Relaxed structures: P-3m1 Pr2O2S(0001) on Fm-3m MgO(100)

3 cells of Pr2O2S(0001) on 5 of MgO(100), with [11-20] along [001]; the film is strained by +4.7% and +0.8% in the plane and −2.4% along its normal. The learned potential PET-MAD placed the film on the substrate, for up to three pairs of terminations. DFT then relaxed up to 6 Å on each side of the interface, with the rest of the substrate held and the rest of the film rigid, and the same atoms of each slab alone.

The interface (45 Mg, 63 O, 18 Pr and 9 S atoms), relaxed in r2SCAN+rVV10:
135
Lattice="2.9591 2.9591 0 -8.8772 5.9181 0 0 0 51.2" pbc="T T F"
O -1.482 1.479 6.694
O 1.477 1.479 6.694
Mg -2.962 2.959 6.71
Mg -0.003 2.959 6.71
Mg 2.956 2.959 6.71
O -4.441 4.438 6.694
O -1.482 4.438 6.694
Mg -5.921 5.918 6.71
Mg -2.962 5.918 6.71
O -4.441 7.397 6.694
Mg -1.482 1.479 8.798
Mg 1.477 1.479 8.798
O -2.962 2.958 8.817
O -0.003 2.958 8.817
O 2.956 2.958 8.817
Mg -4.441 4.439 8.798
Mg -1.482 4.439 8.798
O -5.921 5.918 8.817
O -2.962 5.918 8.817
Mg -4.441 7.397 8.798
O -1.481 1.479 10.91
O 1.478 1.479 10.91
Mg -2.961 2.959 10.893
Mg -0.002 2.959 10.893
Mg 2.957 2.959 10.893
O -4.44 4.438 10.91
O -1.481 4.438 10.91
Mg -5.92 5.918 10.893
Mg -2.961 5.918 10.893
O -4.44 7.397 10.91
O 0 0 12.993
Mg -1.479 1.479 12.993
Mg 1.48 1.48 12.993
O -2.959 2.959 12.993
O 0 2.959 12.993
Mg -4.439 4.439 12.993
Mg -1.479 4.439 12.993
O -5.918 5.918 12.993
O -2.959 5.918 12.993
Mg -4.439 7.398 12.993
Mg 0 0 15.085
O -1.479 1.479 15.085
O 1.48 1.48 15.085
Mg -2.959 2.959 15.085
Mg 0 2.959 15.085
O -4.439 4.439 15.085
O -1.479 4.439 15.085
Mg -5.918 5.918 15.085
Mg -2.959 5.918 15.085
O -4.439 7.398 15.085
O 0 0 17.177
Mg -1.479 1.479 17.177
Mg 1.48 1.48 17.177
O -2.959 2.959 17.177
O 0 2.959 17.177
Mg -4.439 4.439 17.177
Mg -1.479 4.439 17.177
O -5.918 5.918 17.177
O -2.959 5.918 17.177
Mg -4.439 7.398 17.177
O -7.389 7.388 19.244
Mg -5.915 8.873 19.245
O -1.492 1.492 19.258
Mg -2.975 2.973 19.306
Mg -0.021 2.98 19.259
O -4.436 4.434 19.316
O -1.497 4.455 19.302
Mg -5.896 5.895 19.281
Mg -2.952 5.909 19.308
O -4.422 7.379 19.287
Mg -1.507 1.506 21.326
O -0.018 2.976 21.307
Mg -7.389 7.389 21.279
O -5.91 8.869 21.275
O -5.888 5.885 21.404
Mg -4.423 7.379 21.387
O -2.973 2.968 21.454
Mg -4.417 4.412 21.509
Mg -1.509 4.464 21.498
O -2.97 5.924 21.532
Mg -0.028 0.032 23.29
O 1.47 1.492 23.279
Mg 0.054 2.906 23.294
O -1.422 1.422 23.424
Mg -5.99 5.986 23.46
O -4.546 7.501 23.592
O -1.398 4.35 23.657
Mg -2.849 2.842 23.782
O -4.467 4.455 23.819
Mg -3.043 5.991 23.826
O -2.598 2.571 25.902
O -3.457 6.389 25.922
O 1.384 1.52 26.095
Pr -0.307 3.216 26.527
Pr -4.215 4.188 26.488
Pr -5.179 8.101 26.532
S -0.938 0.892 28.402
S -1.888 4.806 28.427
S -5.841 5.798 28.411
Pr 1.377 1.536 30.294
Pr -2.563 2.516 30.296
Pr -3.544 6.457 30.3
O -0.275 3.188 30.9
O -4.22 4.174 30.9
O -5.207 8.12 30.9
O 1.393 1.518 32.651
O -2.552 2.504 32.651
O -3.538 6.45 32.651
Pr -0.263 3.176 33.248
Pr -4.208 4.162 33.248
Pr -5.194 8.107 33.248
S -0.919 0.874 35.127
S -1.906 4.819 35.127
S -5.851 5.805 35.127
Pr 1.382 1.532 37.004
Pr -2.563 2.518 37.004
Pr -3.55 6.463 37.004
O -0.275 3.188 37.602
O -4.22 4.174 37.602
O -5.207 8.12 37.602
O 1.393 1.518 39.353
O -2.552 2.504 39.353
O -3.538 6.45 39.353
Pr -0.27 3.179 39.977
Pr -4.215 4.165 39.977
Pr -5.202 8.11 39.977
S -0.931 0.879 41.913
S -1.917 4.825 41.913
S -5.863 5.811 41.913
Pr 1.363 1.541 43.858
Pr -2.583 2.528 43.858
Pr -3.569 6.473 43.858
O -0.267 3.167 44.403
O -4.212 4.154 44.403
O -5.199 8.099 44.403

The strained slab of P-3m1 Pr2O2S(0001) alone (18 O, 18 Pr and 9 S atoms), relaxed in r2SCAN+rVV10:
45
Lattice="2.9591 2.9591 0 -8.8772 5.9181 0 0 0 32" pbc="T T F"
O 1.362 1.524 6.833
O -2.584 2.51 6.833
O -3.57 6.455 6.833
Pr -0.281 3.167 7.386
Pr -4.227 4.153 7.386
Pr -5.213 8.099 7.386
S -0.937 0.864 9.286
S -1.924 4.81 9.286
S -5.869 5.796 9.286
Pr 1.363 1.523 11.171
Pr -2.583 2.51 11.171
Pr -3.569 6.455 11.171
O -0.296 3.182 11.775
O -4.241 4.168 11.775
O -5.227 8.114 11.775
O 1.373 1.512 13.526
O -2.573 2.498 13.526
O -3.559 6.444 13.526
Pr -0.283 3.17 14.123
Pr -4.229 4.156 14.123
Pr -5.215 8.101 14.123
S -0.94 0.867 16.002
S -1.926 4.813 16.002
S -5.872 5.799 16.002
Pr 1.361 1.526 17.879
Pr -2.584 2.512 17.879
Pr -3.57 6.457 17.879
O -0.296 3.182 18.477
O -4.241 4.168 18.477
O -5.227 8.114 18.477
O 1.373 1.512 20.228
O -2.573 2.498 20.228
O -3.559 6.444 20.228
Pr -0.29 3.173 20.852
Pr -4.236 4.159 20.852
Pr -5.222 8.104 20.852
S -0.951 0.873 22.789
S -1.938 4.819 22.789
S -5.883 5.805 22.789
Pr 1.342 1.535 24.733
Pr -2.603 2.522 24.733
Pr -3.589 6.467 24.733
O -0.287 3.161 25.278
O -4.233 4.148 25.278
O -5.219 8.093 25.278
